Relaxed surfaces of CdHf2O5 (Cmcm)

Miller indices refer to the conventional cell with roughly a = 4.0 Å, b = 10.8 Å, c = 10.8 Å. A slab's termination, or an adsorbate's site, needn't be the most stable one. Unless it was free, the lattice is the bulk crystal's, which may come from another functional.

A (110) slab (6 Cd, 12 Hf and 30 O atoms), relaxed in r2SCAN:
48
Lattice="5.6657 0 0 0 10.9386 0 0 0 24.698" pbc="T T F"
O 1.409 5.999 7.59
O 1.409 10.409 7.59
O 2.413 2.735 7.797
Cd 2.474 8.204 7.962
Hf 2.868 0.775 8.249
Hf 2.868 4.694 8.249
O 3.923 6.585 8.22
O 3.923 9.823 8.22
O 4.756 1.147 8.856
O 4.756 4.322 8.856
Hf 0.016 6.169 9.027
Hf 0.016 10.238 9.027
O 0.617 8.204 9.35
Cd 0.437 2.735 9.385
O 1.785 0.754 9.873
O 1.785 4.715 9.873
O 5.53 6.03 11.145
O 5.53 10.378 11.145
Cd 1.081 8.204 11.582
O 0.869 2.735 11.689
Hf 1.536 0.729 11.936
Hf 1.536 4.74 11.936
O 2.478 6.614 12.054
O 2.478 9.794 12.054
O 3.335 1.145 12.644
O 3.335 4.324 12.644
Hf 4.276 6.198 12.762
Hf 4.276 10.209 12.762
O 4.943 8.204 13.009
Cd 4.731 2.735 13.116
O 0.282 0.56 13.553
O 0.282 4.909 13.553
O 4.028 6.223 14.825
O 4.028 10.184 14.825
O 5.195 2.735 15.348
Cd 5.375 8.204 15.313
Hf 0.131 0.7 15.671
Hf 0.131 4.769 15.671
O 1.057 6.616 15.842
O 1.057 9.792 15.842
Hf 2.945 6.245 16.449
Hf 2.945 10.163 16.449
O 1.889 1.116 16.478
O 1.889 4.353 16.478
Cd 3.339 2.735 16.736
O 3.399 8.204 16.901
O 4.403 0.53 17.108
O 4.403 4.94 17.108

A (001) slab (2 Cd, 4 Hf and 10 O atoms), relaxed in r2SCAN with the first 5 atoms held:
16
Lattice="3.9541 0 0 1.977 5.3096 0 0 0 24.356" pbc="T T F"
O 3.954 2.133 11.387
Cd 1.977 3.343 11.387
O 1.977 4.818 12.969
Hf 3.954 1.438 13.402
O 1.977 2.033 13.511
O 3.954 0.546 7.508
O 3.954 3.415 8.019
Hf 1.977 4.031 8.114
Hf 3.954 1.556 9.261
O 1.977 2.122 9.277
O 1.977 4.912 9.858
O 3.954 3.31 14.665
Hf 1.977 3.865 14.837
O 3.954 0.487 15.321
O 1.977 2.927 16.711
Cd 3.954 2.108 16.768

A (100) slab (12 Cd, 24 Hf and 60 O atoms), relaxed in r2SCAN:
96
Lattice="10.6191 0 0 0 10.9386 0 0 0 24.8852" pbc="T T F"
O 0.481 1.124 7.356
O 8.546 2.735 7.434
O 0.481 4.345 7.356
O 10.138 6.593 7.356
O 2.073 8.204 7.434
O 10.138 9.815 7.356
O 3.078 0.556 7.52
Cd 1.935 2.735 7.522
O 3.078 4.914 7.52
O 7.541 6.025 7.52
Cd 8.684 8.204 7.522
O 7.541 10.383 7.52
Hf 9.139 0.751 7.624
Hf 9.139 4.718 7.624
Hf 1.48 6.22 7.624
Hf 1.48 10.187 7.624
Hf 3.864 0.705 9.369
O 5.804 1.154 9.376
O 5.804 4.315 9.376
Hf 3.864 4.764 9.369
Hf 6.755 6.175 9.369
O 4.815 6.623 9.376
O 4.815 9.785 9.376
Hf 6.755 10.233 9.369
O 8.718 0.698 9.535
O 3.19 2.735 9.463
Cd 7.27 2.735 9.489
O 8.718 4.771 9.535
O 1.901 6.167 9.535
Cd 3.349 8.204 9.489
O 7.429 8.204 9.463
O 1.901 10.241 9.535
O 3.26 0.568 11.381
Cd 1.97 2.735 11.387
O 3.26 4.901 11.381
O 7.36 6.037 11.381
Cd 8.649 8.204 11.387
O 7.36 10.371 11.381
O 0.501 1.153 11.548
O 8.472 2.735 11.52
O 0.501 4.316 11.548
O 10.118 6.622 11.548
O 2.147 8.204 11.52
O 10.118 9.786 11.548
Hf 9.193 0.733 11.551
Hf 9.193 4.736 11.551
Hf 1.427 6.202 11.551
Hf 1.427 10.206 11.551
Hf 3.883 0.733 13.334
O 5.811 1.153 13.337
O 5.811 4.316 13.337
Hf 3.883 4.736 13.334
Hf 6.736 6.202 13.334
O 4.808 6.622 13.337
O 4.808 9.786 13.337
Hf 6.736 10.206 13.334
O 3.163 2.735 13.366
O 7.457 8.204 13.366
O 8.569 0.568 13.504
Cd 7.28 2.735 13.498
O 8.569 4.901 13.504
O 2.05 6.037 13.504
Cd 3.339 8.204 13.498
O 2.05 10.371 13.504
O 3.408 0.698 15.35
Cd 1.961 2.735 15.396
O 8.5 2.735 15.422
O 3.408 4.771 15.35
O 7.211 6.167 15.35
O 2.119 8.204 15.422
Cd 8.658 8.204 15.396
O 7.211 10.241 15.35
Hf 9.173 0.705 15.516
O 0.495 1.154 15.509
O 0.495 4.315 15.509
Hf 9.173 4.764 15.516
Hf 1.446 6.175 15.516
O 10.125 6.623 15.509
O 10.125 9.785 15.509
Hf 1.446 10.233 15.516
Hf 3.829 0.751 17.262
Hf 3.829 4.718 17.262
Hf 6.79 6.22 17.262
Hf 6.79 10.187 17.262
O 8.388 0.556 17.366
Cd 7.244 2.735 17.363
O 8.388 4.914 17.366
O 2.231 6.025 17.366
Cd 3.375 8.204 17.363
O 2.231 10.383 17.366
O 5.79 1.124 17.529
O 3.237 2.735 17.451
O 5.79 4.345 17.529
O 4.829 6.593 17.529
O 7.382 8.204 17.451
O 4.829 9.815 17.529

A (023) slab (8 Cd, 16 Hf and 40 O atoms), relaxed in r2SCAN:
64
Lattice="3.9541 0 0 1.977 19.3229 0 0 0 26.4733" pbc="T T F"
O 3.954 2.766 7.514
O 1.977 9.16 7.862
O 3.954 5.991 8.063
O 1.977 0.405 8.162
Cd 1.977 7.005 8.186
O 1.977 13.146 8.375
Hf 3.954 1.071 8.502
Hf 1.977 10.758 8.76
O 3.954 11.393 8.806
Hf 3.954 4.179 8.897
Hf 3.954 13.576 8.899
Cd 3.954 17.682 9.096
O 3.954 15.499 9.368
O 1.977 4.427 9.492
O 1.977 18.485 9.793
O 3.954 2.237 10.011
O 1.977 7.162 10.491
O 1.977 10.282 10.717
O 3.954 13.362 10.835
O 3.954 4.848 11.179
Hf 1.977 5.312 11.432
Cd 3.954 11.232 11.43
Hf 3.954 15.261 11.624
O 3.954 17.439 11.621
O 1.977 15.754 11.759
Hf 1.977 18.041 11.818
Hf 1.977 8.451 11.963
Cd 3.954 2.652 12.103
O 3.954 8.965 12.349
O 3.954 0.54 12.576
O 1.977 3.62 12.901
O 1.977 6.673 12.957
O 3.954 11.581 13.516
O 3.954 14.634 13.573
O 1.977 17.714 13.897
O 1.977 9.288 14.124
Cd 1.977 15.602 14.37
Hf 3.954 9.803 14.51
Hf 3.954 0.212 14.655
O 3.954 2.5 14.714
Hf 1.977 2.993 14.849
O 1.977 0.815 14.852
Cd 1.977 7.022 15.044
Hf 3.954 12.942 15.042
O 1.977 13.406 15.294
O 1.977 4.892 15.638
O 3.954 7.972 15.756
O 3.954 11.092 15.982
O 1.977 16.017 16.462
O 1.977 19.092 16.681
O 3.954 13.827 16.982
O 1.977 2.755 17.105
Cd 1.977 0.572 17.377
Hf 1.977 4.678 17.574
Hf 1.977 14.075 17.577
O 1.977 6.861 17.667
Hf 3.954 7.496 17.713
Hf 1.977 17.183 17.971
O 3.954 5.107 18.098
Cd 3.954 11.249 18.287
O 3.954 17.848 18.311
O 1.977 12.263 18.41
O 3.954 9.094 18.611
O 1.977 15.487 18.959
